Relaxed structures from a DFT study of Ti substituting for Ni at the coincidence interface of NiAl(110) with O-terminated α-quartz SiO2(0001)

They can include metastable forms and reference structures, such as a clean host or a free molecule. Learned potentials proposed many of the starting structures, and made any amorphous part.

A periodic cell (Al92Ni91O96Si40Ti, net moment 1.3 μB), relaxed in r2SCAN with the first 54 atoms held:
320
Lattice="8.5906 0 0 0 20.2483 0 -0.2055 -1.1179 22.9978" pbc="T T T"
Al 0.323 1.729 0.011
Al 5.979 9.548 0.025
Al 0.394 13.598 -0.001
Ni 4.376 11.595 0.145
Ni 4.623 15.631 0.084
Ni 7.573 15.771 0.084
Al 6.074 5.73 0.183
Ni 1.766 19.882 0.2
Ni 4.412 19.917 0.238
Ni 7.407 20.069 0.189
Ni 7.306 3.6 0.286
Ni 2.131 4.267 0.263
Ni 1.568 7.398 0.301
Ni 7.726 11.599 0.334
Ni 4.506 3.777 0.377
Ni 7.671 7.635 0.387
Ni 3.167 9.546 0.438
Ni 1.755 11.624 0.533
O 2.204 10.683 20.132
Si 1.721 12.199 20.113
Si 6.151 -0.818 20.418
Si 1.805 7.101 20.401
Si 5.924 9.851 20.381
Si 6.051 14.707 20.443
Si 1.688 17.089 20.406
Si 5.831 4.633 20.533
Si 1.35 2.234 20.606
O 5.475 0.411 21.19
O 1.165 8.38 21.202
O 6.087 8.532 21.294
O 2.344 15.921 21.348
O 1.01 3.581 21.419
O 5.422 11.062 21.354
O 6.557 13.489 21.383
O 5.229 15.69 21.448
O 6.41 18.176 21.432
O 2.326 6.003 21.451
Al 2.36 9.73 21.535
O 0.728 17.831 21.503
O 6.87 3.853 21.569
O 1.46 12.817 21.64
O 1.416 0.973 21.668
O 4.889 5.296 21.715
Al -0.101 4.444 22.546
Al 3.287 5 22.596
Al 5.874 12.322 22.563
Al 5.809 16.915 22.613
Al 5.644 0.659 22.918
Al 0.334 8.46 22.94
Al 3.006 16.685 22.894
Al 0.069 16.781 22.876
Al 2.833 0.674 22.972
Al 2.891 12.56 22.989
Ni 1.487 14.754 22.977
Ni 4.697 13.727 1.827
Ni 4.661 17.789 1.839
Ni 7.374 17.81 1.773
Ni 7.429 13.731 1.917
Al 3.175 15.743 1.942
Ni 1.735 17.769 1.905
Ni 7.422 1.646 2.004
Al 0.364 3.652 2.045
Al 3.206 7.725 2.049
Ni 7.487 9.659 2.046
Al 0.329 15.732 1.969
Al 6.059 15.755 1.977
Al 0.267 19.816 2.043
Ni 1.721 1.55 2.058
Ni 4.564 1.606 2.07
Ni 7.545 5.644 2.088
Ni 4.51 5.665 2.088
Al 6.018 7.641 2.092
Al 6.049 11.706 2.058
Ni 1.76 13.704 2.094
Al 3.125 19.807 2.119
Al 6.001 19.86 2.058
Al 6.002 3.655 2.213
Ni 1.772 5.695 2.2
Ni 4.73 9.701 2.178
Al 3.271 11.68 2.243
Al 3.113 3.591 2.256
Al 0.37 7.681 2.268
Ni 1.688 9.709 2.299
Al 0.289 11.712 2.312
Al 0.269 17.759 3.923
Al 3.185 17.76 3.943
Al 6.036 13.742 4.042
Ni 1.754 15.739 3.957
Ni 7.458 15.743 4.001
Ni 4.622 15.762 3.981
Al 6.037 17.779 3.963
Al 0.286 1.585 4.081
Al 3.134 1.571 4.128
Al 6.029 1.589 4.103
Ni 7.502 3.612 4.133
Al 6.035 5.62 4.146
Ni 4.614 7.64 4.079
Ni 7.45 7.627 4.119
Al 6.079 9.672 4.141
Al 0.304 13.741 4.106
Al 3.224 13.735 4.077
Ni 1.688 19.792 4.066
Ni 4.595 19.792 4.057
Ni 7.455 19.802 4.057
Ni 1.691 3.606 4.206
Ni 4.576 3.604 4.181
Al 0.326 5.632 4.174
Al 3.164 5.631 4.191
Ni 1.809 7.675 4.159
Al 0.294 9.684 4.2
Al 3.225 9.683 4.177
Ni 1.784 11.701 4.226
Ni 4.677 11.706 4.196
Ni 7.427 11.737 4.2
Ni 1.724 17.781 5.896
Al 0.358 15.731 6.04
Al 3.142 15.737 6.034
Al 6.036 15.743 6.047
Ni 4.572 17.778 6.004
Ni 7.481 17.751 5.988
Ni 4.574 1.592 6.12
Ni 7.487 1.569 6.133
Al 3.216 7.644 6.145
Al 6.047 7.614 6.14
Ni 7.468 9.661 6.145
Ni 1.777 13.687 6.149
Al 0.287 19.79 6.098
Al 3.138 19.802 6.079
Al 6.025 19.793 6.066
Ni 1.686 1.558 6.165
Al 3.112 3.599 6.221
Al 6.056 3.596 6.175
Ni 4.58 5.588 6.206
Ni 7.511 5.618 6.203
Ni 1.734 5.652 6.239
Al 0.325 7.651 6.158
Ni 1.768 9.691 6.181
Ni 4.667 9.66 6.177
Al 0.3 11.703 6.218
Al 3.229 11.699 6.196
Al 6.07 11.721 6.23
Ni 4.626 13.726 6.157
Ni 7.468 13.736 6.158
Al 0.318 3.612 6.251
Ni 7.594 15.738 8.027
Ni 4.491 15.769 8.028
Al 6.031 17.735 7.971
Al 0.351 17.751 7.951
Al 3.079 17.774 7.965
Al 6.025 1.523 8.066
Al 3.139 1.552 8.12
Al 6.058 5.605 8.149
Ni 4.619 7.626 8.146
Ni 7.472 7.623 8.144
Ni 1.834 7.688 8.104
Al 0.3 9.673 8.13
Al 3.244 9.68 8.136
Al 6.11 9.668 8.137
Al 0.368 13.702 8.137
Ni 4.559 19.757 8.06
Ni 7.449 19.766 8.119
Al 0.261 1.552 8.195
Ni 4.562 3.58 8.181
Ni 1.808 11.709 8.216
Ni 4.665 11.695 8.25
Al 3.226 13.705 8.193
Al 5.978 13.811 8.234
Ni 1.705 19.799 8.189
Ni 7.499 3.597 8.257
Al 3.121 5.61 8.271
Al 0.328 5.656 8.326
Ni 1.779 15.686 8.281
Ni 7.415 11.746 8.357
Ni 1.689 3.617 8.501
Ni 4.543 17.705 9.767
Ni 7.485 17.767 9.793
Ni 7.521 13.79 9.934
Ni 6.079 15.798 9.852
Ni 1.751 1.437 10.029
Ni 4.647 1.45 9.966
Ni 1.74 9.747 9.957
Ni 4.735 9.696 9.982
Ni 1.657 17.785 9.962
Ni 7.278 1.525 10.059
Al 5.972 3.571 10.136
Ni 4.644 5.682 10.063
Ni 0.458 7.546 10.062
Ni 7.545 9.569 10.051
Ni 1.778 13.643 10.082
Ni 7.346 5.625 10.169
Al 6.082 7.699 10.184
Ni 5.935 19.647 10.202
Al 3.268 11.625 10.333
Al 0.253 15.818 10.34
Al 3.28 15.778 10.348
Al 0.069 -0.439 10.367
Al 3.292 3.347 10.377
Al 3.261 7.808 10.401
Al 0.319 11.716 10.35
Al 3.288 19.682 10.438
Al 0.19 3.356 10.524
Al 6.065 11.721 10.608
Ti 1.706 5.58 10.795
O 4.555 12.346 11.63
O 3.15 14.536 11.665
Al 6.007 17.484 11.662
O 7.598 11.468 11.772
Al 1.107 8.692 11.935
Al 5.525 0.871 12.139
O 3.173 3.972 12.088
O 0.597 4.382 12.11
O 0.205 15.328 12.055
Al 1.346 18.364 12.191
O 0.299 -0.429 12.348
Al 5.408 5.647 12.26
O 7.147 5.846 12.353
O 2.745 8.053 12.359
O 2.917 19.199 12.513
Si 3.929 13.503 12.663
O 4.629 17.171 12.716
O 7.052 1.429 12.774
O 7.245 17.379 12.887
O 4.39 1.786 13.087
Si 8.341 5.245 13.22
O 5.004 7.025 13.183
O 0.393 9.584 13.194
Si 8.062 10.885 13.26
Si 8.209 16.18 13.256
Si 8.262 0.642 13.43
Si 3.837 3.23 13.36
Si 4.03 18.443 13.429
O 5.117 14.259 13.492
Si 3.784 7.91 13.622
O 5.119 4.313 13.726
O 2.924 12.715 13.702
O 0.992 17.241 13.696
O 5.236 19.554 13.711
O 0.774 1.707 13.945
O 0.665 6.419 13.905
O 0.329 12.085 13.942
O 6.704 10.503 14.021
O 4.325 9.352 14.12
O 7.666 4.395 14.44
O 7.543 15.198 14.367
O 7.671 -0.204 14.704
O 2.876 3.147 14.661
Si 1.745 12.218 14.731
O 3.012 7.15 14.822
Si 6.076 14.58 14.777
O 3.295 17.972 14.797
Si 5.67 9.7 14.95
Si 6.16 -0.612 15.095
Si 6.168 4.383 15.054
Si 1.826 17.412 15.143
Si 1.719 2.132 15.182
Si 1.482 6.904 15.249
O 2.011 10.795 15.476
O 6.256 13.175 15.549
O 6.294 8.341 15.585
O 1.747 15.942 15.716
O 2.235 0.735 15.816
O 5.418 15.653 15.805
O 6.108 18.205 15.793
O 5.972 3.074 15.944
O 5.831 5.721 15.881
O 0.965 8.311 15.867
O 1.58 13.333 15.886
O 5.45 0.497 16.014
O 5.297 10.719 16.131
O 1.159 18.515 16.093
O 0.975 3.002 16.328
O 1.453 5.69 16.302
Si 6.045 7.146 16.645
Si 1.539 9.677 16.568
Si 5.726 12.162 16.695
Si 1.581 14.694 16.726
Si 5.731 16.945 16.735
Si 1.717 -0.398 16.85
Si 5.632 1.819 16.91
Si 1.244 4.352 17.179
O 4.378 12.718 17.374
O 2.832 9.282 17.453
O 0.343 10.277 17.487
O 0.183 14.812 17.528
O 7.369 6.989 17.571
O 4.755 7.479 17.559
O 4.384 17.235 17.588
O 0.466 0.158 17.675
O 4.245 2.145 17.669
O 2.854 14.797 17.708
O 7.028 16.744 17.684
O 2.98 -0.781 17.762
O 6.916 11.997 17.754
O 6.812 1.552 17.964
O -0.121 4.589 18.027
O 2.579 4.169 18.1
Si 3.869 8.529 18.429
Si 8.047 11.155 18.525
Si 3.831 13.764 18.462
Si 8.128 15.914 18.527
Si 3.862 18.402 18.593
Si 8.029 0.813 18.72
Si 7.941 5.974 18.691
Si 3.618 3.123 18.787
O 0.792 16.766 19.091
O 4.829 9.577 19.195
O 0.377 12.295 19.235
O 5.11 14.434 19.162
O 5.203 19.061 19.161
O 0.63 6.588 19.433
O 0.191 1.979 19.534
O 4.872 3.848 19.516
O 3.05 7.672 19.541
O 7.333 10.22 19.636
O 2.942 13.091 19.6
O 7.553 -0.348 19.731
O 6.722 5.672 19.705
O 7.417 15.321 19.837
O 2.956 17.909 19.829
O 2.793 2.279 19.882

A periodic cell (Al92Ni91O96Si40Ti, net moment 2 μB), relaxed in r2SCAN with the first 54 atoms held:
320
Lattice="8.5906 0 0 0 20.2483 0 -0.2055 -1.1179 22.9978" pbc="T T T"
Al 0.323 1.729 0.011
Al 5.979 9.548 0.025
Al 0.394 13.598 -0.001
Ni 4.376 11.595 0.145
Ni 4.623 15.631 0.084
Ni 7.573 15.771 0.084
Al 6.074 5.73 0.183
Ni 1.766 19.882 0.2
Ni 4.412 19.917 0.238
Ni 7.407 20.069 0.189
Ni 7.306 3.6 0.286
Ni 2.131 4.267 0.263
Ni 1.568 7.398 0.301
Ni 7.726 11.599 0.334
Ni 4.506 3.777 0.377
Ni 7.671 7.635 0.387
Ni 3.167 9.546 0.438
Ni 1.755 11.624 0.533
O 2.204 10.683 20.132
Si 1.721 12.199 20.113
Si 6.151 -0.818 20.418
Si 1.805 7.101 20.401
Si 5.924 9.851 20.381
Si 6.051 14.707 20.443
Si 1.688 17.089 20.406
Si 5.831 4.633 20.533
Si 1.35 2.234 20.606
O 5.475 0.411 21.19
O 1.165 8.38 21.202
O 6.087 8.532 21.294
O 2.344 15.921 21.348
O 1.01 3.581 21.419
O 5.422 11.062 21.354
O 6.557 13.489 21.383
O 5.229 15.69 21.448
O 6.41 18.176 21.432
O 2.326 6.003 21.451
Al 2.36 9.73 21.535
O 0.728 17.831 21.503
O 6.87 3.853 21.569
O 1.46 12.817 21.64
O 1.416 0.973 21.668
O 4.889 5.296 21.715
Al -0.101 4.444 22.546
Al 3.287 5 22.596
Al 5.874 12.322 22.563
Al 5.809 16.915 22.613
Al 5.644 0.659 22.918
Al 0.334 8.46 22.94
Al 3.006 16.685 22.894
Al 0.069 16.781 22.876
Al 2.833 0.674 22.972
Al 2.891 12.56 22.989
Ni 1.487 14.754 22.977
Ni 4.697 13.731 1.824
Ni 4.66 17.788 1.829
Ni 7.372 17.812 1.768
Ni 7.424 13.735 1.916
Al 3.171 15.74 1.937
Ni 1.734 17.766 1.895
Ni 7.424 1.646 2.021
Al 0.36 3.651 2.044
Al 0.328 15.729 1.965
Al 6.057 15.757 1.973
Al 0.27 19.821 2.039
Ni 1.717 1.56 2.072
Ni 4.563 1.606 2.089
Ni 7.551 5.647 2.068
Ni 4.496 5.669 2.067
Al 6.009 7.644 2.085
Al 3.198 7.731 2.052
Ni 7.478 9.659 2.057
Al 6.045 11.706 2.066
Ni 1.756 13.7 2.097
Al 3.119 19.814 2.116
Al 5.999 19.863 2.06
Al 5.999 3.652 2.212
Ni 1.765 5.698 2.182
Ni 4.723 9.7 2.19
Al 3.27 11.68 2.247
Al 3.113 3.588 2.257
Al 0.368 7.692 2.266
Ni 1.687 9.714 2.31
Al 0.281 11.711 2.316
Al 0.275 17.76 3.904
Al 3.171 17.761 3.925
Al 6.034 17.785 3.948
Al 6.029 13.739 4.04
Ni 1.748 15.732 3.956
Ni 7.459 15.747 3.994
Ni 4.613 15.767 3.97
Ni 4.574 19.798 4.048
Ni 7.469 19.809 4.045
Al 0.286 1.588 4.116
Al 6.026 1.59 4.13
Ni 7.494 3.604 4.131
Al 0.315 5.633 4.143
Al 6.031 5.623 4.111
Ni 4.606 7.643 4.078
Ni 7.44 7.635 4.108
Al 0.292 13.74 4.107
Al 3.22 13.735 4.074
Ni 1.687 19.797 4.065
Al 3.129 1.576 4.16
Ni 1.685 3.608 4.2
Ni 4.577 3.598 4.188
Al 3.159 5.635 4.165
Ni 1.795 7.679 4.164
Al 0.282 9.691 4.214
Al 3.213 9.686 4.195
Al 6.067 9.678 4.161
Ni 1.774 11.702 4.23
Ni 4.662 11.703 4.217
Ni 7.419 11.737 4.216
Ni 7.512 17.743 5.944
Ni 1.716 17.775 5.888
Al 0.352 15.731 6.048
Al 3.132 15.742 6.035
Al 6.027 15.74 6.016
Ni 4.536 17.783 5.957
Al 6.03 19.805 6.012
Ni 4.596 5.598 6.143
Ni 7.491 5.627 6.138
Al 6.03 7.637 6.128
Ni 1.77 13.698 6.131
Al 0.298 19.8 6.103
Al 3.114 19.818 6.092
Ni 1.679 1.575 6.249
Ni 4.565 1.6 6.189
Ni 7.494 1.578 6.211
Al 0.313 3.615 6.248
Al 3.105 3.597 6.214
Al 6.054 3.588 6.184
Ni 1.713 5.668 6.169
Al 0.306 7.669 6.16
Al 3.195 7.657 6.15
Ni 1.743 9.701 6.213
Ni 4.633 9.672 6.214
Ni 7.463 9.678 6.182
Al 0.295 11.711 6.235
Al 3.204 11.704 6.214
Al 6.05 11.725 6.239
Ni 4.607 13.732 6.154
Ni 7.458 13.736 6.168
Al 6.021 17.737 7.848
Ni 7.552 15.743 8.021
Ni 4.505 15.768 8.012
Al 0.338 17.757 7.97
Al 3.081 17.79 7.963
Ni 4.62 19.767 7.977
Ni 7.41 19.756 8.036
Al 3.158 5.628 8.139
Al 6.069 5.622 8.09
Ni 1.791 7.677 8.129
Ni 4.604 7.661 8.145
Ni 7.432 7.668 8.132
Al 0.369 13.733 8.136
Al 6.032 1.524 8.168
Al 3.097 1.554 8.245
Ni 4.54 3.578 8.172
Al 0.282 5.679 8.227
Al 0.29 9.685 8.203
Al 3.185 9.678 8.186
Al 6.068 9.697 8.166
Al 3.21 13.725 8.197
Al 5.964 13.801 8.232
Al 0.286 1.566 8.342
Ni 7.517 3.603 8.257
Ni 1.792 11.725 8.253
Ni 4.626 11.698 8.261
Ni 7.411 11.762 8.338
Ni 1.782 15.719 8.312
Ni 1.663 19.832 8.251
Ni 1.717 3.592 8.442
Ni 4.664 17.675 9.706
Ni 7.333 17.713 9.733
Ni 7.517 13.79 9.937
Ni 6.05 15.719 9.889
Ni 1.784 5.718 10.023
Ni 4.676 5.748 9.96
Ni 4.668 9.683 10.018
Ni 1.666 17.866 9.987
Ni 4.587 1.596 10.052
Al 5.978 3.637 10.09
Ni 7.359 5.674 10.121
Ni 0.321 7.67 10.056
Ni 7.441 9.641 10.091
Ni 1.728 9.73 10.055
Ni 1.774 13.668 10.099
Al 3.441 19.632 10.094
Ni 7.339 1.652 10.175
Al 6.067 7.72 10.227
Ni 5.936 19.735 10.194
Al 3.253 11.647 10.348
Al 0.31 11.759 10.331
Al 0.243 15.869 10.319
Al 8.449 19.687 10.256
Al 3.153 7.715 10.426
Al 3.28 15.831 10.361
Al 0.277 3.742 10.54
Al 3.283 3.79 10.48
Al 6.041 11.765 10.569
Ti 1.729 1.334 10.868
O 4.565 12.374 11.627
O 7.635 11.313 11.701
O 3.15 14.564 11.663
Al 5.983 17.583 11.682
O 0.19 15.408 12.033
O 0.424 -0.178 12.217
Al 5.502 0.808 12.166
Al 0.948 8.051 12.204
Al 1.417 18.479 12.199
O 0.627 4.198 12.283
O 3.624 4.203 12.288
Al 5.268 5.422 12.274
O 7.071 5.625 12.312
O 2.772 7.968 12.303
Si 3.944 13.536 12.657
O 4.578 17.246 12.684
O 6.994 1.459 12.844
O 7.228 17.455 12.898
O 2.821 19.274 12.872
O 4.288 1.716 13.05
O 0.468 9.438 13.101
Si 8.352 5.202 13.178
O 4.977 6.839 13.199
Si 8.155 10.743 13.181
Si 8.212 16.257 13.245
Si 8.262 0.708 13.422
Si 4.004 3.196 13.51
O 5.128 14.306 13.477
Si 3.825 7.843 13.558
Si 4.005 18.438 13.551
O 0.636 6.612 13.695
O 2.965 12.737 13.713
O 0.987 17.297 13.7
O 0.414 11.974 13.82
O 5.251 19.534 13.771
O 0.811 1.745 13.924
O 5.328 4.128 13.942
O 4.428 9.283 13.99
O 6.816 10.421 14
O 7.55 15.247 14.339
O 7.74 -0.25 14.639
O 7.813 4.592 14.597
O 2.946 3.112 14.729
Si 1.769 12.186 14.69
O 2.98 7.218 14.788
Si 6.092 14.622 14.76
Si 5.713 9.677 14.892
O 3.37 17.808 14.914
Si 6.221 -0.589 15.108
Si 1.747 2.123 15.197
Si 6.335 4.406 15.224
Si 1.45 6.955 15.167
Si 1.833 17.376 15.153
O 2.041 10.77 15.455
O 6.267 13.216 15.534
O 6.298 8.339 15.601
O 1.656 15.897 15.689
O 2.216 0.712 15.819
O 1.512 13.287 15.845
O 5.441 15.701 15.787
O 0.925 8.321 15.852
O 6.148 18.271 15.883
O 5.562 0.604 15.96
O 5.845 5.728 15.992
O 5.285 10.749 16.009
O 1.403 5.666 16.122
O 1.181 18.489 16.106
O 6.258 3.127 16.174
O 0.979 2.99 16.322
Si 1.542 9.676 16.556
Si 5.736 12.16 16.642
Si 6.056 7.177 16.694
Si 1.555 14.644 16.698
Si 5.754 16.962 16.755
Si 1.718 -0.422 16.862
Si 5.702 1.843 16.978
Si 1.242 4.382 17.104
O 2.827 9.264 17.44
O 4.4 12.688 17.368
O 0.362 10.278 17.485
O 4.261 2.202 17.622
O 7.385 7.061 17.619
O 4.759 7.497 17.589
O 0.189 14.76 17.556
O 2.867 14.753 17.632
O 4.409 17.218 17.624
O 0.461 0.132 17.688
O 6.926 11.956 17.696
O 7.056 16.724 17.684
O 2.997 -0.783 17.762
O 2.588 4.227 18.023
O -0.11 4.641 17.959
O 6.754 1.44 18.108
Si 3.862 8.544 18.442
Si 3.838 13.748 18.437
Si 8.048 11.148 18.513
Si 8.144 15.888 18.532
Si 3.872 18.4 18.602
Si 3.607 3.169 18.742
Si 7.949 5.992 18.688
Si 8.044 0.757 18.773
O 0.81 16.745 19.087
O 4.816 9.599 19.201
O 0.367 12.284 19.242
O 5.105 14.426 19.16
O 5.213 19.075 19.154
O 0.646 6.574 19.433
O 0.184 1.96 19.547
O 4.853 3.877 19.506
O 3.048 7.684 19.552
O 7.326 10.215 19.621
O 2.926 13.095 19.573
O 6.737 5.654 19.697
O 7.598 -0.406 19.788
O 2.766 2.32 19.826
O 7.42 15.318 19.845
O 2.956 17.919 19.835

A slab (Al92Ni91O96Si40Ti, net moment 1.9 μB), relaxed in r2SCAN with the first 54 atoms held:
320
Lattice="8.5906 0 0 0 20.2483 0 0 0 36.5" pbc="T T F"
Si 1.721 12.199 15.049
O 2.204 10.683 15.067
Si 1.805 7.101 15.336
Si 5.924 9.851 15.316
Si 1.688 17.089 15.341
Si 6.051 14.707 15.378
Si 6.151 19.43 15.353
Si 1.35 2.234 15.541
Si 5.831 4.633 15.468
O 5.475 0.411 16.125
O 1.165 8.38 16.137
O 6.087 8.532 16.229
O 5.422 11.062 16.289
O 6.557 13.489 16.318
O 2.344 15.921 16.283
O 1.01 3.581 16.354
O 2.326 6.003 16.386
O 5.229 15.69 16.383
O 0.728 17.831 16.438
O 6.41 18.176 16.367
O 6.87 3.853 16.504
Al 2.36 9.73 16.47
O 1.416 0.973 16.603
O 4.889 5.296 16.65
O 1.46 12.817 16.575
Al 8.49 4.444 17.481
Al 3.287 5 17.531
Al 5.874 12.322 17.498
Al 5.809 16.915 17.548
Al 3.006 16.685 17.829
Al 0.069 16.781 17.811
Al 0.117 0.612 17.944
Al 2.833 0.674 17.907
Al 5.644 0.659 17.853
Al 0.334 8.46 17.875
Al 0.188 12.48 17.932
Al 2.891 12.56 17.924
Ni 1.487 14.754 17.912
Al 5.774 8.43 17.958
Ni 4.417 14.513 18.017
Ni 7.367 14.653 18.017
Al 5.869 4.613 18.116
Ni 4.17 10.477 18.078
Ni 1.561 18.764 18.133
Ni 7.201 18.951 18.122
Ni 7.101 2.482 18.219
Ni 1.925 3.15 18.195
Ni 1.363 6.28 18.234
Ni 4.206 18.799 18.171
Ni 4.3 2.659 18.31
Ni 7.466 6.517 18.319
Ni 7.521 10.481 18.267
Ni 2.962 8.428 18.371
Ni 1.549 10.507 18.466
O 3.621 18.617 6.502
O 4.513 12.82 6.593
O 8.093 16.005 6.606
O 0.29 10.149 6.721
O 0.007 0.393 6.843
O 4.613 2.854 6.846
O 8.556 5.292 6.849
O 4.348 7.27 6.87
O 5.251 11.878 7.676
O 0.922 4.362 7.765
O 5.013 16.923 7.788
O 0.911 19.724 7.815
O 5.272 1.83 7.908
O 0.964 9.304 7.918
Si 7.527 16.322 8.05
Si 3.85 18.122 8.015
O 5.217 6.63 8.069
Si 4.049 12.87 8.143
Si 8.335 10.337 8.232
O 6.292 17.475 8.17
Si 8.287 0.368 8.429
Si 4.066 2.82 8.366
Si 8.296 5.2 8.44
Si 3.971 7.627 8.402
O 2.628 12.287 8.579
O 6.916 9.771 8.678
O 6.962 14.954 8.743
O 2.58 17.402 8.697
O 2.62 2.279 8.757
O 7.056 4.423 9.072
O 2.668 7.04 9.104
O 4.365 9.04 9.066
O 0.115 11.643 9.105
O 4.423 14.099 9.108
O 8.553 17.043 9.09
O 4.403 19.228 9.07
O 7.016 19.919 9.058
O 0.128 1.599 9.385
O 4.447 3.98 9.425
O 0.092 6.423 9.421
Si 5.734 9.573 9.749
Si 1.528 12.128 9.747
Si 5.807 14.618 9.796
Si 1.383 17.335 9.763
Si 5.694 19.638 9.929
Si 1.565 2.074 9.953
Si 5.845 4.386 10.131
Si 1.427 6.998 10.13
O 5.403 10.953 10.513
O 1.347 13.518 10.525
O 1.288 18.725 10.61
O 5.352 0.792 10.682
O 1.101 8.476 10.689
O 5.47 15.913 10.691
O 1.327 3.46 10.763
O 5.669 5.838 10.816
O 6.234 8.461 10.814
O 2.006 10.986 10.79
O 6.306 13.432 10.78
O 1.713 16.149 10.815
O 2.147 0.958 10.963
O 5.999 18.516 11.058
O 6.157 3.275 11.268
O 1.823 5.998 11.356
Si 1.654 9.666 11.636
Si 5.829 12.111 11.556
Si 1.589 14.736 11.551
Si 6.063 7.13 11.69
Si 5.788 17.074 11.747
Si 1.778 19.813 11.689
Si 5.725 1.824 11.849
Si 1.515 4.523 11.953
O 3.014 9.156 12.33
O 2.978 14.537 12.372
O 7.461 6.893 12.469
O 7.064 11.631 12.46
O 4.531 12.421 12.476
O 0.285 14.746 12.534
O 3.07 19.315 12.512
O 7.15 16.767 12.577
O 4.382 2.006 12.743
O 0.517 10.003 12.728
O 4.487 17.105 12.73
O 0.581 20.116 12.73
O 6.929 1.28 12.766
O 0.125 4.592 12.815
O 4.872 7.339 12.763
O 2.749 4.112 12.925
Si 3.886 13.626 13.338
Si 3.948 8.472 13.431
Si 8.174 15.881 13.443
Si 8.122 11.023 13.493
Si 3.876 18.368 13.533
Si 8.121 0.66 13.641
Si 8.047 5.869 13.561
Si 3.683 3.058 13.72
O 0.822 16.733 14.042
O 4.851 9.607 14.132
O 5.102 14.36 14.114
O 5.176 19.107 14.118
O 0.359 12.251 14.18
O 0.23 1.899 14.435
O 0.664 6.548 14.374
O 4.873 3.827 14.5
O 2.901 13.115 14.5
O 6.825 5.527 14.576
O 3.068 7.731 14.569
O 7.354 10.218 14.66
O 7.588 19.859 14.744
O 2.796 2.309 14.84
O 7.402 15.331 14.755
O 2.925 17.975 14.787
Ni 7.176 16.69 19.722
Ni 4.481 12.615 19.767
Ni 7.212 12.615 19.826
Ni 4.453 16.679 19.779
Ni 7.221 0.53 19.928
Al 0.119 14.622 19.908
Al 2.968 14.638 19.878
Al 5.849 14.646 19.907
Ni 1.525 16.648 19.851
Ni 1.518 0.44 19.984
Ni 4.357 0.492 19.991
Al 0.157 2.541 19.961
Ni 7.337 4.527 20.028
Ni 4.301 4.556 20.02
Al 5.815 6.529 20.044
Al 2.99 6.612 20.008
Ni 7.274 8.551 19.996
Al 5.837 10.588 19.976
Ni 1.554 12.595 20.015
Al 0.065 18.697 19.984
Al 5.798 18.742 19.99
Al 5.795 2.545 20.13
Ni 1.557 4.578 20.139
Ni 4.521 8.58 20.126
Al 2.917 18.687 20.057
Al 2.914 2.482 20.176
Al 0.154 6.569 20.219
Ni 1.478 8.591 20.244
Al 0.08 10.597 20.234
Al 3.061 10.557 20.164
Al 5.821 12.636 21.949
Ni 1.547 14.635 21.895
Ni 7.24 14.649 21.936
Ni 4.417 14.661 21.916
Al 0.075 16.655 21.906
Al 2.967 16.654 21.916
Al 5.83 16.678 21.915
Al 0.082 0.477 21.999
Al 2.94 0.463 22.047
Al 5.82 0.477 22.017
Ni 7.282 2.495 22.03
Al 0.086 12.643 22.008
Al 3.019 12.636 21.986
Ni 1.488 18.679 22.016
Ni 4.393 18.683 21.994
Ni 7.249 18.702 21.998
Ni 1.484 2.502 22.084
Ni 4.386 2.499 22.093
Al 0.102 4.529 22.118
Al 2.966 4.533 22.124
Al 5.83 4.522 22.074
Ni 4.409 6.544 22.059
Ni 7.234 6.526 22.105
Ni 1.587 6.556 22.137
Al 2.997 8.569 22.128
Al 5.868 8.561 22.104
Ni 1.575 10.611 22.128
Ni 4.458 10.59 22.096
Ni 7.205 10.619 22.095
Al 0.08 8.572 22.154
Ni 4.393 0.483 24.043
Ni 7.256 0.482 24.034
Ni 1.58 12.619 24.022
Ni 7.229 12.634 24.013
Al 0.1 14.646 23.964
Al 2.978 14.653 23.971
Al 5.817 14.664 23.979
Ni 1.526 16.656 23.957
Ni 4.383 16.69 23.977
Ni 7.252 16.676 23.982
Al 0.104 18.697 24.016
Al 2.929 18.698 24.009
Al 5.818 18.704 24.015
Ni 1.507 0.497 24.05
Al 0.086 2.52 24.101
Al 2.951 2.508 24.094
Al 5.839 2.494 24.094
Ni 4.417 4.507 24.136
Al 2.996 6.547 24.147
Al 5.822 6.545 24.14
Al 0.105 6.552 24.133
Ni 4.414 8.568 24.123
Al 0.105 10.609 24.084
Al 2.987 10.602 24.098
Al 5.84 10.601 24.113
Ni 4.406 12.622 24.06
Ni 1.531 4.548 24.152
Ni 7.25 4.534 24.167
Ni 1.539 8.583 24.163
Ni 7.273 8.576 24.152
Al 0.108 12.648 25.968
Ni 1.547 14.639 25.972
Ni 4.427 14.682 26.05
Ni 7.209 14.655 26.03
Al 0.125 16.652 25.992
Al 2.935 16.669 26.035
Al 5.785 16.721 26.017
Ni 4.294 18.714 25.974
Ni 7.329 18.69 25.977
Al 5.827 0.419 26.082
Al 0.106 0.493 26.057
Al 2.939 0.492 26.055
Ni 1.53 2.519 26.102
Ni 4.4 2.487 26.11
Ni 7.253 2.509 26.11
Al 2.978 4.522 26.149
Ni 1.575 6.562 26.133
Ni 7.24 6.56 26.139
Al 2.988 8.585 26.138
Al 5.821 8.596 26.131
Ni 1.535 10.613 26.106
Ni 4.39 10.598 26.073
Ni 7.304 10.592 26.09
Al 3.027 12.648 26.142
Al 5.807 12.618 26.103
Ni 1.52 18.699 26.097
Al 5.818 4.53 26.184
Al 0.106 4.557 26.188
Ni 4.403 6.561 26.202
Al 0.115 8.542 26.192
Ni 1.467 12.629 27.923
Ni 7.352 12.625 27.911
Ni 7.257 16.566 27.908
Ni 5.795 18.61 27.856
Ni 1.55 0.462 27.992
Ni 4.367 0.492 28.018
Ni 7.276 0.533 28.004
Ni 4.368 16.551 28.024
Ni 1.571 4.49 28.07
Ni 0.117 6.488 28.104
Ni 1.587 8.631 28.098
Ni 4.403 8.683 28.066
Ni 7.224 8.681 28.082
Al 0.13 14.615 28.08
Al 2.876 14.666 28.111
Ni 1.45 16.761 28.071
Al 8.583 18.777 28.12
Al 0.116 2.486 28.219
Al 2.966 2.491 28.231
Al 5.816 2.473 28.171
Ni 7.25 4.503 28.154
Ni 4.366 4.581 28.169
Al 5.908 6.663 28.227
Al 0.124 10.639 28.223
Al 2.965 10.674 28.164
Al 5.838 10.712 28.156
Ti 5.853 14.563 28.178
Al 3.058 18.686 28.156
Al 2.893 6.591 28.275
Al 5.877 19.958 29.708
Al 0.081 8.019 29.782
Al 5.887 17.227 29.808
Al 8.506 16.701 29.945
Al 5.828 4.564 30
